Relaxed point defects in In2MgO4 (P4122)

Each is one defect in a periodic cell, named by the atoms that it adds and removes. Nearby atoms may have rearranged, and its site needn't be the most stable one. Unless it was free, the lattice is the bulk crystal's, which may come from another functional.

One interstitial In atom (In33Mg16O64, charge +3), loosely relaxed in r2SCAN:
113
Lattice="-12.5564 0 0 0 -12.5564 0 -6.2782 -6.2782 8.8812" pbc="T T T"
In -6.283 -10.896 0.002
Mg -3.147 -10.905 0.033
O -10.946 -9.415 0.016
O -7.951 -6.26 0.009
O -1.622 -6.081 0.037
Mg -3.144 -4.586 0.005
O -1.62 -12.399 0.092
O -7.914 -12.345 0.057
O -7.98 -9.382 0.113
In -9.805 -7.6 0.126
O -7.876 -3.219 0.104
O -1.636 -3.192 0.137
O -1.589 -9.508 0.194
In -4.707 -7.84 1.136
In -4.674 -1.576 1.108
In -10.968 -1.538 1.089
O -9.3 -4.661 2.026
O -3.031 -10.929 2.115
O -9.434 -10.826 2.117
In -11.197 -9.016 2.106
O -6.407 -4.629 2.123
O -3.06 -4.614 2.076
In -7.912 -12.526 2.219
O -12.548 -10.862 2.216
O -6.464 -10.896 2.165
Mg -7.875 -9.382 2.244
O -9.391 -7.862 2.214
In -1.671 -6.226 2.216
O -12.725 -4.63 2.176
Mg -7.903 -3.104 2.186
Mg -1.662 -3.111 2.209
O -12.69 -14.107 2.266
O -9.32 -14.12 2.342
O -6.423 -14.123 2.252
In -1.637 -12.534 2.258
Mg -1.762 -9.356 2.261
O -6.47 -7.844 2.271
In -7.856 -6.192 2.261
O -3.033 -14.142 2.355
O -12.836 -7.868 2.374
O -3.095 -7.837 2.379
In -4.704 -10.922 3.318
In -10.958 -4.795 3.262
In -4.685 -4.641 3.323
In -10.908 -11.316 3.531
O -14.186 -15.577 4.347
O -14.228 -9.308 4.335
O -10.987 -9.338 4.316
O -7.939 -9.269 4.281
O -7.817 -3.062 4.262
In -12.476 -14.344 4.383
In -6.249 -14.173 4.42
Mg -3.116 -14.169 4.396
O -14.074 -12.74 4.434
O -7.87 -12.672 4.377
Mg -3.195 -7.878 4.445
O -14.246 -6.377 4.409
O -7.934 -6.401 4.388
O -10.849 -15.729 4.546
Mg -9.335 -14.305 4.457
O -4.616 -12.681 4.456
Mg -9.413 -7.869 4.483
In -6.304 -7.883 4.46
In -12.692 -7.849 4.546
O -10.983 -6.487 4.498
O -4.725 -6.373 4.485
O -4.613 -15.55 4.582
O -10.843 -12.942 4.596
O -4.704 -9.286 4.568
In -14.121 -10.961 5.548
In -7.847 -10.92 5.525
In -14.164 -4.677 5.574
In -7.866 -4.661 5.552
O -12.155 -14.246 6.516
O -9.537 -7.913 6.514
O -15.799 -7.819 6.532
Mg -10.786 -15.755 6.647
Mg -17.21 -15.667 6.615
O -9.36 -14.24 6.56
O -6.044 -14.103 6.603
In -4.674 -12.396 6.557
O -12.406 -7.913 6.647
O -6.154 -7.802 6.62
In -17.204 -6.221 6.643
O -12.417 -17.217 6.726
O -6.125 -17.146 6.714
In -10.746 -12.618 6.726
O -12.347 -11.018 6.665
O -9.508 -10.909 6.746
O -6.147 -10.838 6.689
Mg -10.916 -9.42 6.68
Mg -17.204 -9.331 6.656
In -10.915 -6.28 6.682
O -9.467 -17.272 6.838
O -15.814 -17.144 6.819
O -15.757 -14.102 6.807
O -15.772 -10.858 6.764
In -13.782 -14.183 7.581
In -7.734 -14.13 7.838
In -14.165 -7.824 7.782
In -7.892 -7.841 7.773
O -17.221 -12.24 8.725
O -10.945 -9.493 8.736
O -17.247 -9.427 8.723
O -10.963 -18.662 8.849
O -17.241 -18.613 8.832
In -6.335 -17.225 8.84
O -10.968 -15.765 8.764
O -10.981 -12.398 8.838
In -12.551 -10.892 8.838
Mg -15.727 -10.765 8.839
Mg -15.705 -17.209 8.859
In -6.302 -10.854 8.88

One interstitial In atom (In33Mg16O64, charge +1), loosely relaxed in r2SCAN:
113
Lattice="-12.5564 0 0 0 -12.5564 0 -6.2782 -6.2782 8.8812" pbc="T T T"
Mg -3.112 -10.932 0.002
In -0.023 -10.868 0.029
O -7.868 -6.152 0.037
Mg -3.141 -4.627 0.003
O -7.721 -12.553 0.052
O -1.57 -12.402 0.06
O -7.857 -9.568 0.1
O -1.389 -6.235 0.128
O -7.857 -3.267 0.135
O -1.669 -9.512 0.168
O -1.65 -3.214 0.152
In -9.662 -9.004 0.997
In -4.74 -7.88 1.094
In -10.961 -1.561 1.12
In -4.662 -1.623 1.107
In -11.705 -7.112 1.16
O -9.268 -10.863 2.01
O -3.018 -10.984 2.083
O -12.58 -4.946 2.097
O -9.325 -4.605 2.056
O -3.074 -4.628 2.074
In -7.833 -12.653 2.22
In -1.614 -12.59 2.224
O -6.282 -11.109 2.167
O -12.689 -10.974 2.188
In -7.965 -6.245 2.206
O -6.433 -4.706 2.162
Mg -7.903 -3.158 2.211
Mg -1.669 -3.136 2.22
O -9.3 -14.157 2.34
Mg -1.73 -9.446 2.258
O -6.515 -7.92 2.253
In -1.83 -6.277 2.32
O -12.7 -1.679 2.25
O -6.386 -1.687 2.272
O -3.031 -14.187 2.364
Mg -7.48 -9.646 2.41
O -12.965 -7.946 2.429
O -3.168 -7.922 2.407
O -9.767 -7.507 2.357
In -4.729 -4.674 3.337
In -10.978 -11.012 3.37
In -4.57 -10.983 3.401
In -10.912 -4.722 3.37
O -7.933 -9.314 4.274
O -14.137 -3.096 4.28
O -7.868 -3.056 4.289
Mg -15.662 -14.234 4.438
In -12.514 -14.247 4.417
Mg -9.384 -14.225 4.432
In -6.25 -14.215 4.432
O -14.118 -12.763 4.399
O -7.863 -12.696 4.358
O -14.241 -9.358 4.356
O -7.944 -6.429 4.371
O -10.902 -12.751 4.474
O -4.618 -12.744 4.47
In -12.61 -7.961 4.516
Mg -9.478 -7.908 4.451
In -6.32 -7.868 4.465
Mg -3.187 -7.936 4.478
O -14.238 -6.442 4.463
O -11.013 -6.449 4.539
O -4.714 -6.41 4.49
O -10.897 -15.627 4.578
O -4.632 -15.613 4.592
O -10.942 -9.348 4.572
O -4.729 -9.302 4.569
In -14.093 -11.023 5.549
In -7.86 -10.975 5.538
In -7.863 -4.684 5.549
In -14.143 -4.694 5.577
O -15.766 -14.18 6.534
O -9.466 -14.196 6.509
O -9.499 -7.927 6.514
O -15.824 -7.842 6.541
O -12.319 -14.195 6.583
O -6.12 -14.101 6.559
In -17.157 -12.518 6.598
O -6.116 -10.892 6.648
Mg -17.184 -9.384 6.633
O -12.37 -7.942 6.637
O -6.151 -7.854 6.619
In -17.249 -6.244 6.644
O -12.395 -17.248 6.721
O -6.128 -17.172 6.736
Mg -10.868 -15.72 6.657
Mg -17.218 -15.642 6.653
In -10.851 -12.58 6.655
O -12.357 -10.998 6.702
Mg -10.883 -9.45 6.665
In -10.892 -6.306 6.663
O -15.807 -17.188 6.849
O -9.491 -17.242 6.804
O -9.459 -10.966 6.824
O -15.76 -10.892 6.75
In -7.835 -14.194 7.75
In -14.049 -14.093 7.664
In -14.134 -7.988 7.703
In -7.886 -7.834 7.774
Mg -15.485 -17.652 8.722
O -10.935 -15.81 8.747
O -17.18 -12.182 8.689
O -10.926 -9.535 8.739
O -17.201 -9.417 8.7
O -10.86 -18.732 8.825
O -17.618 -15.355 8.763
O -10.891 -12.422 8.837
Mg -15.673 -10.843 8.845
In -6.291 -10.753 8.791
O -17.206 -18.62 8.855
In -12.439 -17.282 8.866
In -12.525 -10.946 8.876

One interstitial In atom (In33Mg16O64, charge +2, atomic moments summing to 0.7 μB), loosely relaxed in r2SCAN:
113
Lattice="-12.5564 0 0 0 -12.5564 0 -6.2782 -6.2782 8.8812" pbc="T T T"
Mg -3.115 -10.935 0.005
In -0.032 -10.864 0.028
O -7.862 -6.159 0.036
Mg -3.135 -4.629 0.003
O -7.716 -12.553 0.051
O -1.569 -12.403 0.06
O -7.877 -9.545 0.11
O -1.374 -6.247 0.132
O -7.854 -3.272 0.133
O -1.671 -9.511 0.166
O -1.64 -3.219 0.15
In -9.686 -9.002 0.994
In -4.74 -7.881 1.098
In -10.959 -1.556 1.121
In -4.655 -1.621 1.108
In -11.732 -7.087 1.151
O -9.275 -10.857 2.009
O -3.017 -10.985 2.085
O -12.574 -4.957 2.095
O -9.326 -4.606 2.056
O -3.07 -4.635 2.075
In -7.826 -12.653 2.218
In -1.618 -12.595 2.223
O -6.281 -11.111 2.162
O -12.686 -10.979 2.188
In -7.968 -6.24 2.205
O -6.432 -4.709 2.161
Mg -7.901 -3.157 2.208
Mg -1.669 -3.141 2.219
O -9.299 -14.147 2.337
Mg -1.729 -9.446 2.259
O -6.52 -7.913 2.254
O -9.772 -7.512 2.335
In -1.832 -6.285 2.326
O -12.697 -1.684 2.252
O -6.383 -1.687 2.272
O -3.029 -14.19 2.365
Mg -7.478 -9.644 2.409
O -12.958 -7.952 2.427
O -3.17 -7.925 2.408
In -4.728 -4.669 3.333
In -10.985 -11.014 3.375
In -4.568 -10.984 3.4
In -10.907 -4.727 3.374
O -7.938 -9.311 4.271
O -14.132 -3.099 4.282
O -7.867 -3.054 4.286
In -12.51 -14.25 4.42
Mg -15.663 -14.238 4.437
Mg -9.383 -14.224 4.433
In -6.247 -14.213 4.431
O -14.115 -12.767 4.403
O -7.863 -12.691 4.353
O -14.243 -9.358 4.358
Mg -9.478 -7.905 4.448
O -7.945 -6.426 4.37
O -10.902 -12.75 4.472
O -4.614 -12.742 4.475
In -12.609 -7.961 4.509
In -6.321 -7.867 4.47
Mg -3.189 -7.935 4.479
O -11.014 -6.451 4.536
O -14.237 -6.443 4.47
O -4.716 -6.407 4.49
O -10.896 -15.63 4.577
O -4.631 -15.616 4.594
O -10.938 -9.35 4.568
O -4.734 -9.302 4.565
In -14.089 -11.022 5.548
In -7.855 -10.971 5.535
In -14.144 -4.694 5.579
In -7.867 -4.677 5.55
O -15.767 -14.184 6.544
O -9.467 -14.198 6.509
O -9.497 -7.927 6.51
O -15.822 -7.835 6.548
O -12.321 -14.196 6.588
O -6.12 -14.1 6.556
In -17.159 -12.518 6.605
O -6.114 -10.891 6.645
Mg -17.183 -9.382 6.632
O -12.37 -7.945 6.634
O -6.155 -7.854 6.624
In -4.697 -6.245 6.644
O -12.402 -17.246 6.728
O -6.13 -17.172 6.739
Mg -10.87 -15.72 6.657
Mg -17.223 -15.641 6.652
In -10.848 -12.583 6.653
O -12.354 -11.002 6.703
O -15.756 -10.892 6.747
Mg -10.877 -9.45 6.668
In -10.894 -6.309 6.662
O -9.495 -17.243 6.806
O -9.452 -10.971 6.823
O -15.81 -17.185 6.851
In -7.831 -14.202 7.744
In -14.051 -14.088 7.659
In -14.131 -7.994 7.703
In -7.894 -7.833 7.778
Mg -15.486 -17.659 8.72
O -17.169 -12.188 8.691
O -10.921 -9.533 8.741
O -17.196 -9.412 8.703
O -10.863 -18.732 8.822
O -10.948 -15.808 8.752
O -17.627 -15.333 8.769
O -10.887 -12.427 8.837
Mg -15.671 -10.845 8.844
In -6.28 -10.754 8.787
O -17.214 -18.614 8.858
In -12.444 -17.282 8.869
In -12.516 -10.942 8.879

O in place of one Mg atom (In32Mg15O65, charge +2), loosely relaxed in r2SCAN:
112
Lattice="-12.5564 0 0 0 -12.5564 0 -6.2782 -6.2782 8.8812" pbc="T T T"
O -1.651 -12.426 0.045
In -0.016 -11.03 0.003
O -9.419 -10.167 0.01
O -1.597 -6.137 0.037
In -6.272 -4.633 0.004
O -7.734 -12.507 0.059
O -1.534 -9.537 0.115
O -8.258 -9.378 0.134
O -7.893 -6.13 0.075
O -7.9 -3.26 0.14
O -1.617 -3.245 0.135
In -4.704 -7.871 1.113
In -11.001 -1.627 1.114
In -4.716 -1.604 1.104
In -10.93 -7.631 1.289
O -6.482 -10.912 2.128
O -3.058 -10.937 2.071
O -9.337 -4.703 2.089
O -3.047 -4.676 2.08
In -7.987 -12.576 2.158
In -1.678 -12.573 2.214
O -12.701 -10.958 2.152
Mg -1.64 -9.434 2.205
In -1.658 -6.291 2.204
O -12.698 -4.704 2.172
O -6.428 -4.677 2.177
Mg -7.94 -3.153 2.219
Mg -1.658 -3.148 2.207
O -3.066 -14.186 2.339
O -9.287 -10.905 2.327
O -12.7 -7.909 2.257
O -6.454 -7.919 2.263
O -3.044 -7.916 2.33
In -7.884 -6.264 2.264
O -12.737 -1.618 2.266
O -6.459 -1.613 2.256
O -9.356 -14.198 2.356
Mg -7.909 -9.432 2.369
O -9.28 -7.896 2.422
In -4.721 -10.962 3.293
In -10.968 -4.68 3.349
In -4.683 -4.724 3.319
In -11.041 -10.991 3.4
O -14.16 -9.334 4.279
O -7.902 -3.063 4.314
O -14.176 -3.043 4.286
In -12.562 -14.214 4.421
Mg -9.427 -14.223 4.449
In -6.308 -14.195 4.406
Mg -3.159 -14.204 4.382
O -14.172 -12.715 4.394
O -7.902 -12.716 4.371
O -4.706 -12.707 4.446
O -7.868 -9.315 4.376
Mg -3.133 -7.943 4.43
O -14.15 -6.464 4.368
O -7.856 -6.428 4.431
O -4.692 -15.595 4.505
O -10.965 -12.743 4.512
In -12.553 -7.934 4.457
Mg -9.399 -7.928 4.498
In -6.25 -7.916 4.476
O -10.941 -6.44 4.481
O -4.658 -6.442 4.505
O -10.954 -15.614 4.597
O -10.94 -9.324 4.591
O -4.656 -9.344 4.565
In -14.148 -10.957 5.529
In -14.073 -4.71 5.477
In -7.875 -10.999 5.561
In -7.838 -4.684 5.586
O -15.828 -17.17 6.544
Mg -4.646 -15.705 6.514
O -15.835 -14.168 6.456
O -9.515 -14.193 6.549
O -15.758 -7.915 6.524
O -9.492 -7.909 6.542
O -12.417 -14.189 6.622
O -6.105 -14.194 6.616
In -17.229 -12.538 6.613
O -12.377 -7.898 6.612
O -6.095 -7.886 6.626
O -12.412 -17.238 6.726
Mg -10.918 -15.713 6.672
In -10.903 -12.571 6.676
O -12.418 -10.983 6.705
O -6.131 -10.955 6.702
Mg -17.174 -9.427 6.661
Mg -10.901 -9.427 6.671
In -17.121 -6.288 6.717
In -10.879 -6.296 6.662
O -9.502 -17.217 6.804
O -6.076 -17.185 6.75
O -15.777 -10.978 6.789
O -9.513 -10.958 6.797
In -14.186 -13.914 7.592
In -7.857 -14.15 7.767
In -14.113 -7.909 7.764
In -7.84 -7.883 7.775
O -17.214 -9.536 8.741
O -10.943 -9.522 8.744
O -17.368 -18.777 8.82
O -10.904 -18.704 8.831
O -11.023 -15.814 8.764
O -16.855 -15.655 8.752
O -17.221 -12.407 8.802
O -10.961 -12.416 8.841
In -12.542 -17.308 8.876
Mg -9.417 -17.201 8.879
Mg -15.696 -10.907 8.879
Mg -9.418 -10.915 8.879
In -6.286 -10.908 8.876

O in place of one Mg atom (In32Mg15O65, charge -2), loosely relaxed in r2SCAN:
112
Lattice="-12.5564 0 0 0 -12.5564 0 -6.2782 -6.2782 8.8812" pbc="T T T"
O -7.743 -12.501 0.007
Mg -3.17 -10.941 0.007
O -1.559 -6.183 0.047
O -7.848 -6.105 0.034
In -12.519 -4.699 0.004
O -1.657 -12.427 0.064
In -12.502 -10.91 0.079
O -7.869 -3.27 0.112
O -1.572 -3.267 0.131
O -1.726 -9.591 0.204
O -7.711 -9.311 0.21
In -4.671 -7.902 1.084
In -11.024 -1.655 1.119
In -4.699 -1.579 1.061
In -10.881 -7.994 1.156
O -10.346 -10.223 1.425
In -7.967 -12.55 2.08
O -3.118 -10.977 2.107
O -3.02 -4.707 2.084
O -9.302 -4.65 2.084
In -1.719 -12.604 2.215
O -6.477 -10.94 2.151
Mg -1.7 -9.457 2.243
Mg -7.844 -9.329 2.205
In -1.611 -6.327 2.217
In -7.866 -6.244 2.227
O -12.686 -4.696 2.188
O -6.385 -4.656 2.16
Mg -1.638 -3.177 2.219
Mg -7.918 -3.135 2.185
O -6.447 -1.61 2.191
O -9.339 -14.167 2.31
O -12.862 -11.009 2.253
O -12.687 -7.92 2.307
O -6.354 -7.829 2.316
O -12.745 -1.651 2.288
O -3.078 -1.674 2.337
O -9.275 -10.803 2.37
O -3.053 -7.911 2.375
O -9.253 -7.814 2.404
In -4.759 -10.962 3.324
In -10.942 -4.717 3.333
In -11.151 -10.954 3.406
In -4.659 -4.72 3.353
In -6.282 -14.159 4.321
O -7.92 -12.666 4.265
O -14.164 -9.345 4.338
O -7.836 -9.302 4.326
O -14.168 -3.063 4.292
O -7.889 -3.046 4.255
In -12.548 -14.231 4.442
Mg -9.383 -14.197 4.423
Mg -3.146 -14.23 4.434
O -14.166 -12.75 4.407
In -12.542 -7.929 4.449
O -14.141 -6.457 4.397
O -7.854 -6.403 4.409
O -4.691 -15.585 4.52
O -10.942 -12.727 4.477
O -4.645 -12.701 4.451
Mg -15.689 -7.929 4.459
Mg -9.371 -7.917 4.455
In -6.24 -7.888 4.481
O -10.921 -6.442 4.498
O -4.635 -6.438 4.517
O -10.904 -15.608 4.559
O -10.913 -9.313 4.602
O -4.649 -9.336 4.584
In -7.83 -10.995 5.511
In -14.151 -4.708 5.545
In -7.841 -4.661 5.549
In -14.131 -11.009 5.554
O -6.182 -14.022 6.401
O -15.782 -14.173 6.508
O -9.392 -14.193 6.549
O -15.77 -7.913 6.535
O -9.468 -7.899 6.543
O -15.857 -17.164 6.608
Mg -17.228 -15.693 6.621
O -12.355 -14.164 6.597
O -12.358 -7.917 6.611
O -6.089 -7.905 6.624
O -12.385 -17.226 6.658
O -6.141 -17.241 6.716
Mg -10.851 -15.694 6.66
In -17.183 -12.571 6.659
In -10.819 -12.604 6.665
O -12.357 -10.987 6.678
O -6.108 -10.952 6.698
Mg -17.177 -9.427 6.667
Mg -10.861 -9.431 6.659
In -10.889 -6.285 6.666
In -17.128 -6.247 6.741
O -9.498 -17.23 6.775
O -15.77 -10.96 6.79
O -9.463 -10.953 6.78
In -14.125 -14.118 7.734
In -14.109 -7.912 7.744
In -7.637 -14.283 7.846
In -7.809 -7.866 7.789
O -17.951 -15.311 8.478
O -10.949 -15.812 8.727
O -17.199 -9.561 8.748
O -10.903 -9.531 8.733
O -10.963 -18.671 8.816
In -12.645 -17.155 8.818
O -10.911 -12.419 8.83
O -17.48 -6.289 8.819
O -17.172 -12.436 8.854
Mg -15.678 -10.949 8.878
In -12.517 -10.932 8.86
Mg -9.369 -10.945 8.875

O in place of one Mg atom (In32Mg15O65, charge -4), relaxed in r2SCAN:
112
Lattice="-12.5564 0 0 0 -12.5564 0 -6.2782 -6.2782 8.8812" pbc="T T T"
In -6.25 -10.878 0.007
O -7.878 -6.126 0.041
O -1.617 -6.053 0.04
In -6.276 -4.583 0.022
O -1.817 -12.214 0.065
O -1.589 -3.149 0.121
O -7.715 -9.414 0.19
O -1.63 -9.4 0.156
O -7.911 -3.284 0.164
O -6.846 -0.336 0.234
In -10.896 -1.558 1.039
In -4.924 -1.393 1.02
In -10.969 -7.881 1.107
In -4.7 -7.798 1.117
In -8.102 -12.637 1.957
O -3.056 -10.833 2.13
O -9.335 -4.7 2.096
O -3.054 -4.616 2.092
In -1.712 -12.522 2.17
O -6.471 -10.97 2.185
O -12.727 -10.907 2.184
Mg -7.965 -9.474 2.205
Mg -1.631 -9.368 2.228
In -7.917 -6.299 2.212
In -1.629 -6.219 2.213
O -6.418 -4.71 2.204
O -12.7 -4.623 2.171
Mg -1.688 -3.053 2.188
O -12.736 -14.122 2.269
O -3.164 -14.101 2.296
O -9.292 -10.959 2.309
O -6.412 -7.864 2.28
O -12.696 -7.83 2.293
O -3.032 -7.828 2.335
Mg -7.944 -3.17 2.276
O -9.333 -7.894 2.364
O -6.484 -1.728 2.377
O -9.393 -14.288 2.478
In -4.738 -10.992 3.299
In -10.965 -4.652 3.348
In -11.003 -10.937 3.357
In -4.682 -4.685 3.4
O -14.199 -15.558 4.272
O -14.128 -9.293 4.283
O -7.872 -9.284 4.296
O -7.931 -15.627 4.364
In -12.584 -14.152 4.403
In -6.33 -14.175 4.448
Mg -3.188 -14.177 4.398
O -14.204 -12.665 4.371
O -7.923 -12.713 4.38
In -6.228 -7.896 4.431
Mg -3.132 -7.901 4.411
O -14.12 -6.395 4.361
O -7.875 -6.419 4.383
Mg -9.425 -14.178 4.468
O -10.993 -12.674 4.518
O -4.682 -12.698 4.497
O -4.628 -9.351 4.514
In -12.531 -7.874 4.477
Mg -9.37 -7.899 4.481
O -10.909 -6.388 4.508
O -4.633 -6.437 4.499
O -10.986 -15.572 4.595
O -4.687 -15.564 4.581
O -10.915 -9.282 4.607
In -7.874 -10.96 5.48
In -14.149 -10.928 5.532
In -14.112 -4.657 5.521
In -7.821 -4.712 5.58
O -15.719 -8.011 6.4
O -15.782 -14.172 6.516
O -9.525 -14.106 6.545
O -6.072 -8.005 6.503
O -12.419 -14.108 6.587
O -6.147 -14.142 6.599
Mg -17.169 -9.448 6.603
O -12.378 -7.846 6.611
O -9.393 -7.822 6.585
O -15.826 -4.681 6.563
O -12.389 -17.186 6.694
O -6.089 -17.248 6.694
O -9.503 -17.111 6.748
Mg -17.152 -15.753 6.672
Mg -10.927 -15.645 6.651
In -17.199 -12.577 6.667
In -10.928 -12.498 6.666
O -6.139 -10.987 6.676
O -12.414 -10.903 6.708
Mg -10.869 -9.333 6.691
In -10.847 -6.244 6.708
O -15.779 -10.98 6.781
O -9.503 -10.896 6.786
In -17.01 -6.36 6.924
In -14.146 -14.162 7.773
In -7.858 -14.077 7.763
In -14.217 -7.837 7.839
In -7.632 -7.671 7.859
O -18.27 -6.614 8.647
O -17.405 -15.686 8.688
O -10.929 -15.677 8.725
O -17.201 -9.56 8.714
O -10.744 -18.493 8.812
O -17.236 -12.404 8.837
O -10.94 -12.332 8.838
O -10.967 -9.426 8.758
In -6.309 -17.155 8.871
Mg -9.419 -17.031 8.88
Mg -15.696 -10.922 8.88
In -6.28 -10.861 8.856
Mg -9.417 -10.79 8.88
O -15.697 -6.741 8.877

O in place of one Mg atom (In32Mg15O65, charge +1, atomic moments summing to 0.9 μB), loosely relaxed in r2SCAN:
112
Lattice="-12.5564 0 0 0 -12.5564 0 -6.2782 -6.2782 8.8812" pbc="T T T"
O -1.646 -12.422 0.043
In -12.554 -11.022 0.002
O -9.421 -10.205 0.01
O -1.598 -6.141 0.034
In -6.273 -4.638 0.007
O -7.75 -12.498 0.056
O -1.532 -9.535 0.116
O -8.226 -9.394 0.141
O -7.894 -6.137 0.072
O -7.896 -3.264 0.139
O -1.615 -3.246 0.13
In -4.708 -7.876 1.118
In -11.001 -1.624 1.109
In -4.722 -1.6 1.109
In -10.922 -7.668 1.269
O -6.483 -10.911 2.129
O -3.056 -10.933 2.071
O -9.335 -4.702 2.086
O -3.046 -4.677 2.081
In -8.003 -12.568 2.16
In -1.676 -12.568 2.211
O -12.705 -10.954 2.153
Mg -1.637 -9.432 2.205
In -1.651 -6.291 2.203
O -12.696 -4.7 2.169
O -6.426 -4.682 2.178
Mg -7.94 -3.15 2.221
Mg -1.657 -3.145 2.203
O -3.064 -14.181 2.331
O -12.692 -7.905 2.255
O -6.457 -7.922 2.26
O -3.04 -7.914 2.328
In -7.887 -6.27 2.267
O -12.738 -1.616 2.262
O -6.468 -1.609 2.25
O -9.362 -14.205 2.361
O -9.296 -10.911 2.357
Mg -7.934 -9.437 2.367
O -9.287 -7.89 2.429
In -4.726 -10.959 3.287
In -10.966 -4.681 3.347
In -4.682 -4.723 3.335
In -11.046 -10.988 3.404
O -14.155 -9.332 4.281
O -7.906 -3.062 4.315
O -14.174 -3.04 4.277
In -12.567 -14.208 4.421
Mg -9.429 -14.218 4.448
In -6.308 -14.191 4.405
Mg -3.161 -14.201 4.38
O -14.171 -12.708 4.388
O -7.903 -12.725 4.383
O -4.702 -12.699 4.443
O -7.866 -9.303 4.383
Mg -15.686 -7.939 4.43
O -14.139 -6.461 4.362
O -7.857 -6.42 4.436
O -4.694 -15.582 4.494
O -10.975 -12.74 4.516
In -12.548 -7.93 4.458
Mg -9.396 -7.923 4.5
In -6.25 -7.912 4.476
O -4.655 -6.451 4.494
O -10.942 -6.432 4.49
O -10.96 -15.611 4.596
O -10.94 -9.32 4.6
O -4.652 -9.342 4.563
In -14.15 -10.958 5.532
In -7.875 -10.999 5.546
In -14.073 -4.708 5.476
In -7.832 -4.679 5.591
Mg -4.621 -15.714 6.512
O -15.827 -14.164 6.451
O -15.752 -7.924 6.519
O -9.493 -7.903 6.549
O -15.82 -4.628 6.517
O -12.423 -14.184 6.624
O -9.518 -14.19 6.551
O -6.1 -14.199 6.619
In -17.228 -12.547 6.612
O -12.376 -7.895 6.617
O -6.089 -7.885 6.629
O -12.409 -17.233 6.724
O -6.077 -17.185 6.748
Mg -10.922 -15.71 6.672
In -10.908 -12.569 6.676
O -12.419 -10.978 6.709
O -6.132 -10.959 6.701
Mg -17.174 -9.425 6.659
Mg -10.902 -9.423 6.676
In -17.107 -6.283 6.715
In -10.883 -6.29 6.668
O -9.502 -17.212 6.806
O -15.779 -10.979 6.791
O -9.512 -10.957 6.797
In -14.193 -13.953 7.613
In -7.849 -14.156 7.761
In -14.113 -7.905 7.769
In -7.834 -7.879 7.77
O -16.889 -15.67 8.747
O -17.218 -9.54 8.741
O -10.944 -9.523 8.75
O -17.362 -18.774 8.821
O -10.913 -18.7 8.835
O -11.027 -15.811 8.763
O -17.219 -12.413 8.806
O -10.96 -12.419 8.843
In -12.562 -17.298 8.874
Mg -9.419 -17.197 8.879
Mg -15.696 -10.909 8.88
Mg -9.418 -10.917 8.88
In -6.285 -10.915 8.873

O in place of one Mg atom (In32Mg15O65, charge -1, atomic moments summing to 0.9 μB), loosely relaxed in r2SCAN:
112
Lattice="-12.5564 0 0 0 -12.5564 0 -6.2782 -6.2782 8.8812" pbc="T T T"
In -12.514 -10.885 0.009
O -7.88 -6.107 0.038
O -1.599 -6.133 0.039
Mg -9.415 -4.64 0
In -6.264 -4.646 0.003
O -7.674 -12.547 0.067
O -1.64 -12.381 0.051
O -7.883 -3.26 0.133
O -1.61 -3.222 0.129
O -1.661 -9.528 0.153
O -7.675 -9.325 0.223
In -4.706 -7.9 1.092
In -10.964 -7.833 1.125
In -10.989 -1.624 1.126
In -4.689 -1.571 1.072
O -9.992 -10.758 1.17
In -7.84 -12.628 2.138
O -3.07 -10.941 2.097
O -9.324 -4.673 2.092
O -3.053 -4.666 2.085
In -1.674 -12.566 2.202
O -6.451 -10.953 2.169
O -12.772 -10.946 2.197
Mg -7.819 -9.357 2.199
Mg -1.677 -9.415 2.217
In -7.91 -6.282 2.214
In -1.655 -6.286 2.21
O -12.711 -4.674 2.176
O -6.416 -4.687 2.182
Mg -7.915 -3.168 2.217
Mg -1.654 -3.141 2.216
O -9.313 -14.165 2.331
O -3.06 -14.181 2.342
O -12.713 -7.878 2.288
O -6.389 -7.845 2.317
O -6.393 -1.674 2.267
O -12.724 -1.616 2.285
O -9.328 -10.941 2.389
O -9.314 -7.907 2.356
O -3.063 -7.898 2.352
In -4.714 -10.968 3.326
In -10.97 -4.704 3.331
In -4.682 -4.708 3.367
In -11.201 -10.984 3.498
O -7.893 -12.698 4.318
O -14.157 -9.338 4.314
O -7.875 -9.327 4.292
O -7.899 -3.055 4.286
O -14.173 -3.045 4.283
In -12.564 -14.23 4.446
Mg -9.398 -14.207 4.427
In -6.275 -14.206 4.42
Mg -3.144 -14.205 4.429
O -14.148 -12.706 4.385
In -12.558 -7.902 4.444
Mg -9.394 -7.927 4.443
Mg -3.143 -7.929 4.443
O -14.158 -6.448 4.376
O -7.888 -6.432 4.39
O -10.947 -12.747 4.502
O -4.665 -12.703 4.475
In -6.26 -7.905 4.474
O -4.657 -6.45 4.502
O -10.929 -6.44 4.485
O -10.923 -15.606 4.558
O -4.666 -15.585 4.55
O -10.934 -9.305 4.595
O -4.654 -9.337 4.579
In -7.847 -10.986 5.521
In -14.128 -4.7 5.521
In -7.841 -4.691 5.546
In -14.16 -10.982 5.562
O -9.466 -14.177 6.526
O -15.771 -14.141 6.502
O -6.163 -14.09 6.535
O -15.765 -7.914 6.528
O -9.476 -7.899 6.535
O -15.824 -17.194 6.582
O -12.383 -14.163 6.602
O -12.371 -7.902 6.601
O -6.102 -7.894 6.611
O -12.383 -17.229 6.66
O -6.124 -17.229 6.694
Mg -17.152 -15.705 6.653
Mg -10.883 -15.702 6.654
In -17.197 -12.559 6.662
In -10.881 -12.585 6.683
O -12.386 -10.964 6.686
O -6.126 -10.944 6.697
Mg -17.186 -9.412 6.665
Mg -10.884 -9.414 6.67
In -10.888 -6.282 6.665
In -17.118 -6.248 6.716
O -9.496 -17.221 6.771
O -9.494 -10.952 6.772
O -15.791 -10.943 6.797
In -7.807 -14.182 7.789
In -14.142 -14.132 7.754
In -14.116 -7.908 7.751
In -7.816 -7.83 7.781
O -17.565 -15.501 8.594
O -10.932 -15.806 8.726
O -17.213 -9.528 8.749
O -10.932 -9.517 8.736
O -10.932 -18.664 8.821
In -12.628 -17.174 8.82
O -17.216 -12.369 8.839
O -10.936 -12.412 8.84
O -17.471 -6.273 8.803
Mg -9.428 -17.189 8.879
Mg -9.405 -10.911 8.876
In -6.279 -10.914 8.875
